Relaxed structures: Im-3m Nb(110) on F-43m NiMnSb(110)

6 cells of Nb(110) on 2 of NiMnSb(110), with [1-1-1] along [001]; the film is strained by +2.8% and +2.8% in the plane and −4.2% along its normal. The learned potential PET-MAD placed the film on the substrate, for up to three pairs of terminations. DFT then relaxed up to 6 Å on each side of the interface, with the rest of the substrate held and the rest of the film rigid, and the same atoms of each slab alone.

The interface (Mn12Nb30Ni12Sb12), relaxed in r2SCAN+rVV10:
66
Lattice="0 5.8666 0 -8.2965 0 0 0 0 35.84" pbc="T T F"
Sb -6.222 0 7.117
Sb -2.074 0 7.117
Ni -4.148 1.467 7.117
Ni 0 1.467 7.117
Mn -6.222 2.933 7.117
Mn -2.074 2.933 7.117
Mn -4.148 0 9.191
Mn 0 0 9.191
Sb -4.148 2.933 9.191
Sb 0 2.933 9.191
Ni -6.222 4.4 9.191
Ni -2.074 4.4 9.191
Sb -6.222 0 11.265
Sb -2.074 0 11.265
Ni -4.148 1.467 11.265
Ni 0 1.467 11.265
Mn -6.222 2.933 11.265
Mn -2.074 2.933 11.265
Mn -0.005 0 13.344
Sb -4.155 2.93 13.336
Sb -0.005 2.936 13.331
Ni -6.23 4.402 13.341
Ni -2.077 4.397 13.344
Mn -4.154 5.856 13.349
Ni -4.16 1.435 15.388
Ni -0.014 1.471 15.394
Mn -2.097 2.919 15.423
Mn -6.231 2.96 15.418
Sb -2.074 5.833 15.445
Sb -6.249 5.861 15.441
Mn -4.118 5.752 17.429
Mn -0.065 0.079 17.517
Sb -4.222 2.823 17.463
Sb -0.012 2.908 17.476
Ni -2.087 4.354 17.619
Ni -6.279 4.509 17.644
Nb -5.428 0.613 19.766
Nb -2.552 2.634 19.778
Nb -5.406 3.641 19.91
Nb -8.167 4.545 19.856
Nb -2.58 5.6 19.857
Nb -8.185 1.539 19.977
Nb -4.02 1.617 22.044
Nb -1.266 0.629 22.123
Nb -6.776 2.581 22.112
Nb -1.274 3.571 22.085
Nb -4.012 4.558 22.087
Nb -6.77 5.513 22.092
Nb -5.411 0.627 24.292
Nb -8.177 1.605 24.292
Nb -2.646 2.583 24.292
Nb -5.411 3.561 24.292
Nb -8.177 4.538 24.292
Nb -2.646 5.516 24.292
Nb -1.265 0.626 26.56
Nb -4.031 1.604 26.56
Nb -6.796 2.582 26.56
Nb -1.265 3.56 26.56
Nb -4.031 4.537 26.56
Nb -6.796 5.515 26.56
Nb -5.416 0.622 28.7
Nb -8.182 1.6 28.7
Nb -2.651 2.578 28.7
Nb -5.416 3.555 28.7
Nb -8.182 4.533 28.7
Nb -2.651 5.511 28.7

The strained slab of Im-3m Nb(110) alone (Nb30), relaxed in r2SCAN+rVV10:
30
Lattice="0 5.8666 0 -8.2965 0 0 0 0 22.4" pbc="T T F"
Nb -5.415 0.63 6.833
Nb -8.18 1.607 6.837
Nb -2.649 2.584 6.834
Nb -5.415 3.562 6.834
Nb -8.181 4.54 6.835
Nb -2.648 5.516 6.834
Nb -1.262 0.631 8.975
Nb -4.027 1.609 8.973
Nb -6.792 2.587 8.975
Nb -1.262 3.564 8.975
Nb -4.027 4.542 8.973
Nb -6.793 5.52 8.975
Nb -5.405 0.635 11.204
Nb -8.17 1.613 11.204
Nb -2.639 2.59 11.204
Nb -5.405 3.568 11.204
Nb -8.17 4.546 11.204
Nb -2.639 5.524 11.204
Nb -1.259 0.634 13.472
Nb -4.024 1.612 13.472
Nb -6.79 2.589 13.472
Nb -1.259 3.567 13.472
Nb -4.024 4.545 13.472
Nb -6.79 5.523 13.472
Nb -5.409 0.63 15.612
Nb -8.175 1.607 15.612
Nb -2.644 2.585 15.612
Nb -5.409 3.563 15.612
Nb -8.175 4.54 15.612
Nb -2.644 5.518 15.612
